Relaxed structures from a DFT study of a free-standing 2.95 nm thick (110) film of RuAl (Pm-3m); 14 atomic layers, with 7.9 H atoms/nm² adsorbed in an ordered layer on the top face

They can include metastable forms, forms that only their symmetry keeps from distorting, and reference structures, such as a clean host or a free molecule. Many lattices were held, and may come from another functional.

A film (14 Al, 1 H and 14 Ru atoms), relaxed in PBEsol:
29
Lattice="2.983 0 0 0 4.2186 0 0 0 42.4" pbc="T T F"
Al 1.488 0.004 7.545
Ru 2.979 2.113 7.56
Ru 2.979 0.004 9.645
Al 1.488 2.114 9.64
Al 1.488 0.004 11.734
Ru 2.979 2.114 11.733
Ru 2.979 0.009 13.836
Al 1.488 2.118 13.841
Al 1.488 0.011 15.94
Ru 2.979 2.12 15.943
Ru 2.979 0.012 18.044
Al 1.487 2.121 18.045
Al 1.487 0.019 20.146
Ru 2.978 2.129 20.145
Ru 2.977 0.029 22.249
Al 1.486 2.137 22.248
Ru 2.976 2.146 24.349
Al 1.485 0.036 24.354
Al 1.483 2.153 26.448
Ru 2.975 0.042 26.46
Ru 2.973 2.165 28.546
Al 1.482 0.056 28.57
Al 1.481 2.161 30.636
Ru 2.972 0.058 30.684
Ru 2.972 2.192 32.72
Al 1.48 0.056 32.791
H 2.97 1.428 34.213
Ru 2.971 4.139 34.916
Al 1.479 2.097 35.177

A film (14 Al, 1 H and 14 Ru atoms), relaxed in PBEsol:
29
Lattice="2.983 0 0 0 4.2186 0 0 0 42.4" pbc="T T F"
Al 1.485 0.009 7.564
Ru 2.976 2.118 7.579
Ru 2.977 0.012 9.665
Al 1.485 2.121 9.66
Al 1.486 0.014 11.754
Ru 2.978 2.124 11.753
Ru 2.979 0.022 13.855
Al 1.487 2.131 13.861
Al 1.488 0.03 15.96
Ru 2.979 2.14 15.964
Ru 2.977 0.044 18.064
Al 1.486 2.153 18.068
Al 1.483 0.057 20.168
Ru 2.975 2.166 20.171
Ru 2.973 0.069 22.273
Al 1.481 2.179 22.274
Al 1.483 0.084 24.374
Ru 2.975 2.193 24.376
Ru 2.978 0.099 26.475
Al 1.487 2.208 26.479
Al 1.488 0.11 28.577
Ru 2.979 2.22 28.581
Ru 2.975 0.122 30.684
Al 1.484 2.232 30.681
Al 1.481 0.141 32.782
Ru 2.973 2.247 32.764
Al 1.481 2.265 34.847
Ru 2.972 0.145 34.924
H 1.484 0.466 35.915

A film (14 Al, 1 H and 14 Ru atoms), relaxed in PBEsol:
29
Lattice="2.983 0 0 0 4.2186 0 0 0 42.4" pbc="T T F"
Al 1.492 0.005 7.543
Ru 0 2.114 7.558
Ru 0 0.003 9.644
Al 1.491 2.112 9.638
Al 1.491 0.003 11.733
Ru 2.983 2.112 11.732
Ru 2.982 0.002 13.834
Al 1.49 2.111 13.838
Al 1.49 0.008 15.94
Ru 2.981 2.117 15.942
Ru 2.979 0.011 18.044
Al 1.488 2.121 18.046
Al 1.486 0.007 20.148
Ru 2.977 2.116 20.151
Ru 2.974 0.007 22.254
Al 1.482 2.116 22.259
Al 1.479 0.011 24.355
Ru 2.971 2.121 24.368
Ru 2.968 0.013 26.459
Al 1.477 2.123 26.478
Al 1.475 0.012 28.561
Ru 2.967 2.122 28.586
Ru 2.967 0.018 30.656
Al 1.475 2.127 30.715
Al 1.476 0.021 32.704
Ru 2.967 2.13 32.851
Ru 2.974 0.018 34.799
Al 1.478 2.128 35.058
H 0.019 0.003 36.418

A film (14 Al, 1 H and 14 Ru atoms), relaxed in PBEsol:
29
Lattice="2.983 0 0 0 4.2186 0 0 0 42.4" pbc="T T F"
Al 1.501 0.007 7.509
Ru 0.009 2.116 7.526
Ru 0.007 0.005 9.612
Al 1.499 2.115 9.609
Al 1.495 0.005 11.705
Ru 0.004 2.114 11.707
Ru 2.983 0.002 13.811
Al 1.491 2.111 13.822
Al 1.487 0 15.922
Ru 2.978 2.109 15.931
Ru 2.974 0 18.034
Al 1.482 2.109 18.042
Al 1.481 0.005 20.144
Ru 2.972 2.114 20.149
Ru 2.97 0.009 22.254
Al 1.478 2.118 22.258
Al 1.477 0.014 24.36
Ru 2.969 2.124 24.363
Ru 2.969 0.017 26.465
Al 1.478 2.126 26.468
Al 1.478 0.019 28.57
Ru 2.97 2.128 28.573
Ru 2.972 0.02 30.677
Al 1.48 2.129 30.675
Al 1.48 0.019 32.775
Ru 2.972 2.128 32.76
Al 1.48 2.128 34.844
Ru 2.971 0.019 34.924
H 1.479 0.002 35.948

A film (14 Al, 1 H and 14 Ru atoms), relaxed in PBEsol:
29
Lattice="2.983 0 0 0 4.2186 0 0 0 42.4" pbc="T T F"
Al 1.492 0 7.536
Ru 0.001 2.109 7.552
Ru 0 0.005 9.637
Al 1.492 2.114 9.632
Al 1.491 0.004 11.726
Ru 2.983 2.114 11.725
Ru 2.982 0.004 13.827
Al 1.49 2.114 13.832
Al 1.49 0.004 15.932
Ru 2.981 2.114 15.935
Ru 2.981 0.01 18.035
Al 1.49 2.119 18.036
Al 1.49 0.013 20.138
Ru 2.982 2.122 20.137
Ru 2.982 0.014 22.24
Al 1.491 2.124 22.241
Al 1.492 0.028 24.342
Ru 0 2.139 24.347
Ru 0.002 0.053 26.448
Al 1.494 2.16 26.451
Al 1.495 0.065 28.545
Ru 0.003 2.17 28.558
Ru 0.005 0.069 30.646
Al 1.496 2.187 30.67
Al 1.497 0.056 32.728
Ru 0.006 2.181 32.778
Ru 0.008 0.203 34.815
Al 1.498 2.289 34.905
H 0.017 1.334 36.053

A film (14 Al, 1 H and 14 Ru atoms), relaxed in PBEsol:
29
Lattice="2.983 0 0 0 4.2186 0 0 0 42.4" pbc="T T F"
Al 1.49 0.004 7.554
Ru 2.981 2.113 7.569
Ru 2.981 0.004 9.655
Al 1.49 2.114 9.65
Al 1.49 0.005 11.744
Ru 2.981 2.114 11.745
Ru 2.981 0.006 13.846
Al 1.49 2.115 13.854
Al 1.49 0.006 15.952
Ru 2.981 2.116 15.958
Ru 2.981 0.008 18.058
Al 1.49 2.118 18.062
Al 1.49 0.01 20.161
Ru 2.981 2.12 20.164
Ru 2.981 0.013 22.267
Al 1.49 2.122 22.267
Al 1.49 0.019 24.37
Ru 2.981 2.129 24.37
Ru 2.981 0.031 26.474
Al 1.49 2.14 26.475
Al 1.49 0.041 28.578
Ru 2.981 2.15 28.579
Ru 2.981 0.045 30.684
Al 1.49 2.156 30.681
Al 1.49 0.056 32.782
Ru 2.981 2.163 32.766
Ru 2.981 0.063 34.928
Al 1.49 2.181 34.852
H 1.49 0.35 35.925

A film (14 Al, 1 H and 14 Ru atoms, net moment 0.1 μB), relaxed in r2SCAN:
29
Lattice="2.983 0 0 0 4.2186 0 0 0 42.4" pbc="T T F"
Al 1.49 0.005 7.546
Ru 2.981 2.115 7.515
Ru 2.981 0.007 9.631
Al 1.49 2.116 9.614
Al 1.49 0.008 11.725
Ru 2.981 2.117 11.72
Ru 2.981 0.01 13.833
Al 1.49 2.119 13.834
Al 1.49 0.013 15.943
Ru 2.981 2.122 15.943
Ru 2.981 0.017 18.05
Al 1.49 2.126 18.052
Al 1.49 0.021 20.159
Ru 2.981 2.13 20.159
Ru 2.981 0.023 22.27
Al 1.49 2.133 22.267
Al 1.49 0.027 24.377
Ru 2.981 2.136 24.375
Ru 2.981 0.029 26.486
Al 1.49 2.139 26.481
Al 1.49 0.026 28.6
Ru 2.981 2.135 28.589
Ru 2.981 0.02 30.71
Al 1.49 2.131 30.699
Al 1.49 0.028 32.814
Ru 2.981 2.134 32.795
Al 1.49 2.156 34.861
Ru 2.981 0.037 34.979
H 1.49 0.432 35.946
